Relaxed point defects in Zr2S3Se3 (Pm)

Each is one defect in a periodic cell, named by the atoms that it adds and removes. Nearby atoms may have rearranged, and its site needn't be the most stable one. Unless it was free, the lattice is the bulk crystal's, which may come from another functional.

Se in place of one S atom (S35Se37Zr24, charge -1, atomic moments summing to 0.6 μB), relaxed in r2SCAN+rVV10:
96
Lattice="6.4701 -7.3883 -9.1782 6.4701 7.3883 -9.1782 9.2224 -7.3883 9.2326" pbc="T T T"
Se 12.106 -0.002 -16.866
Zr 11.028 -1.849 -15.116
Zr 11.026 1.844 -15.122
S 13.634 -1.84 -14.221
S 11.033 -3.698 -13.288
S 16.265 -3.692 -13.279
S 11.02 0.002 -13.286
Zr 13.632 -3.659 -12.357
Zr 13.582 -0.028 -12.317
Se 9.611 -5.549 -10.788
Se 14.843 -5.545 -10.774
Se 9.641 -1.85 -10.771
Se 9.601 1.849 -10.782
Se 12.386 -1.865 -10.721
Se 14.854 -1.852 -10.742
Se 12.531 -5.541 -10.64
Se 17.759 -5.539 -10.623
Se 10.871 -7.389 -7.689
Se 16.097 -7.391 -7.655
Se 5.632 -3.694 -7.692
Se 10.868 -3.673 -7.694
Se 16.093 -3.693 -7.659
Se 5.634 -0.002 -7.691
Se 10.865 -0.001 -7.674
Se 5.637 3.695 -7.687
S 8.677 -7.391 -7.425
S 13.906 -7.392 -7.386
S 19.136 -7.391 -7.373
S 8.674 -3.669 -7.429
S 13.903 -3.697 -7.384
S 8.675 0.001 -7.405
S 13.906 0.001 -7.387
S 8.675 3.671 -7.43
Zr 9.788 -9.259 -5.96
Zr 9.787 -5.522 -5.969
Zr 15.019 -9.238 -5.901
Zr 15.019 -5.545 -5.907
Zr 4.556 -1.848 -5.947
Zr 9.789 -1.844 -5.928
Zr 15.019 -1.848 -5.912
Zr 4.557 1.85 -5.941
Zr 9.789 1.847 -5.922
S 12.405 -9.229 -5.022
S 17.63 -9.239 -5.012
S 7.159 -5.554 -5.033
S 12.403 -5.555 -5.012
S 17.626 -5.55 -4.999
S 7.163 -1.847 -5.043
S 12.396 -1.846 -5.025
S 7.163 1.857 -5.036
S 12.395 1.856 -5.017
S 15.027 -11.087 -4.073
S 15.038 -7.386 -4.07
S 4.562 -3.694 -4.107
S 9.795 -3.698 -4.099
S 15.028 -3.694 -4.071
S 4.564 -0.001 -4.106
S 9.795 0 -4.088
S 15.026 -0.001 -4.069
Se 9.794 -7.381 -4.028
Zr 12.402 -11.048 -3.158
Zr 7.157 -3.704 -3.215
Zr 12.399 -3.703 -3.198
Zr 17.623 -3.704 -3.176
Zr 7.162 0.013 -3.213
Zr 12.391 0.013 -3.194
Zr 17.627 -11.052 -3.138
Zr 12.455 -7.418 -3.119
Zr 17.627 -7.423 -3.139
Se 13.602 -12.936 -1.573
Se 8.341 -5.536 -1.569
Se 3.136 -1.848 -1.622
Se 8.367 -1.85 -1.607
Se 13.597 -1.837 -1.586
Se 13.651 -9.256 -1.532
Se 11.182 -9.24 -1.536
Se 16.395 -9.238 -1.527
Se 6.03 -5.511 -1.45
Se 11.298 -5.544 -1.454
Se 13.609 -5.501 -1.535
Se 11.285 -1.852 -1.461
Se 6.056 -1.839 -1.479
Se 16.521 -12.93 -1.423
Se 16.513 -5.546 -1.44
Se 16.516 -1.85 -1.439
Se 9.627 -7.391 1.523
Se 4.4 -3.712 1.488
Se 9.626 -3.695 1.523
S 12.665 -11.083 1.809
S 12.666 -7.387 1.809
S 7.435 -3.693 1.791
S 12.668 -3.693 1.806
Zr 8.549 -5.539 3.273
S 11.155 -9.236 4.172
S 11.156 -5.534 4.18
Zr 11.153 -7.378 6.004
